Relaxed surfaces of TiZnRh2 (Fm-3m)

Miller indices refer to the conventional cell with roughly a = 6.1 Å. A slab's termination, or an adsorbate's site, needn't be the most stable one. Unless it was free, the lattice is the bulk crystal's, which may come from another functional.

A (110) slab (8 Rh, 4 Ti and 4 Zn atoms), relaxed in RPBE:
16
Lattice="4.3433 0 0 0 6.1423 0 0 0 21.2149" pbc="T T F"
Zn 0 3.071 7.066
Ti 0 0 7.473
Rh 2.172 1.58 7.452
Rh 2.172 4.562 7.452
Zn 2.172 0 9.527
Rh 0 1.549 9.5
Ti 2.172 3.071 9.495
Rh 0 4.594 9.5
Ti 0 0 11.72
Rh 2.172 1.522 11.715
Zn 0 3.071 11.688
Rh 2.172 4.62 11.715
Ti 2.172 3.071 13.742
Rh 0 1.491 13.763
Rh 0 4.651 13.763
Zn 2.172 0 14.149

A (110) slab with CO added as an adsorbate (1 C, 1 O, 16 Rh, 8 Ti and 8 Zn atoms), relaxed in RPBE with the first 16 atoms held:
34
Lattice="4.3433 6.1423 0 -4.3433 6.1423 0 0 0 21.2149" pbc="T T F"
Zn 0 3.071 5.816
Zn 0 9.214 5.816
Ti 0 0 6.223
Rh -2.172 4.562 6.202
Rh 2.172 4.562 6.202
Ti 0 6.142 6.223
Rh -2.172 7.722 6.202
Rh 2.172 7.722 6.202
Rh 0 1.549 8.25
Ti -2.172 3.071 8.245
Ti 2.172 3.071 8.245
Rh 0 4.594 8.25
Rh 0 7.691 8.25
Rh 0 10.736 8.25
Zn -2.172 6.142 8.277
Zn 2.172 6.142 8.277
Zn 0 9.2 10.43
Ti 0 12.246 10.429
Zn 0.001 3.071 10.458
Rh -2.166 4.611 10.464
Rh 2.167 4.611 10.464
Ti 0 6.153 10.475
Rh -2.218 7.657 10.486
Rh 2.219 7.657 10.486
Rh 0.001 4.712 12.505
Rh 0.001 7.671 12.511
Ti -2.141 9.249 12.512
Ti 2.142 9.248 12.512
Rh 0 10.825 12.498
Rh 0.001 1.625 12.725
Zn -2.162 6.171 12.841
Zn 2.163 6.171 12.842
C 0.002 1.786 14.59
O 0.003 1.858 15.753

A (110) slab with CO added as an adsorbate (1 C, 1 O, 16 Rh, 8 Ti and 8 Zn atoms), relaxed in RPBE with the first 16 atoms held:
34
Lattice="4.3433 6.1423 0 -4.3433 6.1423 0 0 0 21.2149" pbc="T T F"
Zn 0 3.071 5.816
Zn 0 9.214 5.816
Ti 0 0 6.223
Rh -2.172 4.562 6.202
Rh 2.172 4.562 6.202
Ti 0 6.142 6.223
Rh -2.172 7.722 6.202
Rh 2.172 7.722 6.202
Rh 0 1.549 8.25
Ti -2.172 3.071 8.245
Ti 2.172 3.071 8.245
Rh 0 4.594 8.25
Rh 0 7.691 8.25
Rh 0 10.736 8.25
Zn -2.172 6.142 8.277
Zn 2.172 6.142 8.277
Ti 0 0.036 10.424
Zn 0 3.071 10.442
Ti 0 6.106 10.424
Rh -2.196 4.623 10.48
Rh 2.195 4.623 10.479
Rh -2.148 7.662 10.479
Rh 2.148 7.662 10.48
Zn 0 9.214 10.45
Rh 0 1.44 12.492
Ti -2.092 3.071 12.539
Ti 2.091 3.071 12.538
Rh 0 4.703 12.492
Rh 0.001 7.748 12.618
Rh 0.001 10.679 12.618
Zn -2.171 6.143 12.894
Zn 2.172 6.142 12.894
C -0.008 9.214 14.097
O -0.01 9.214 15.284
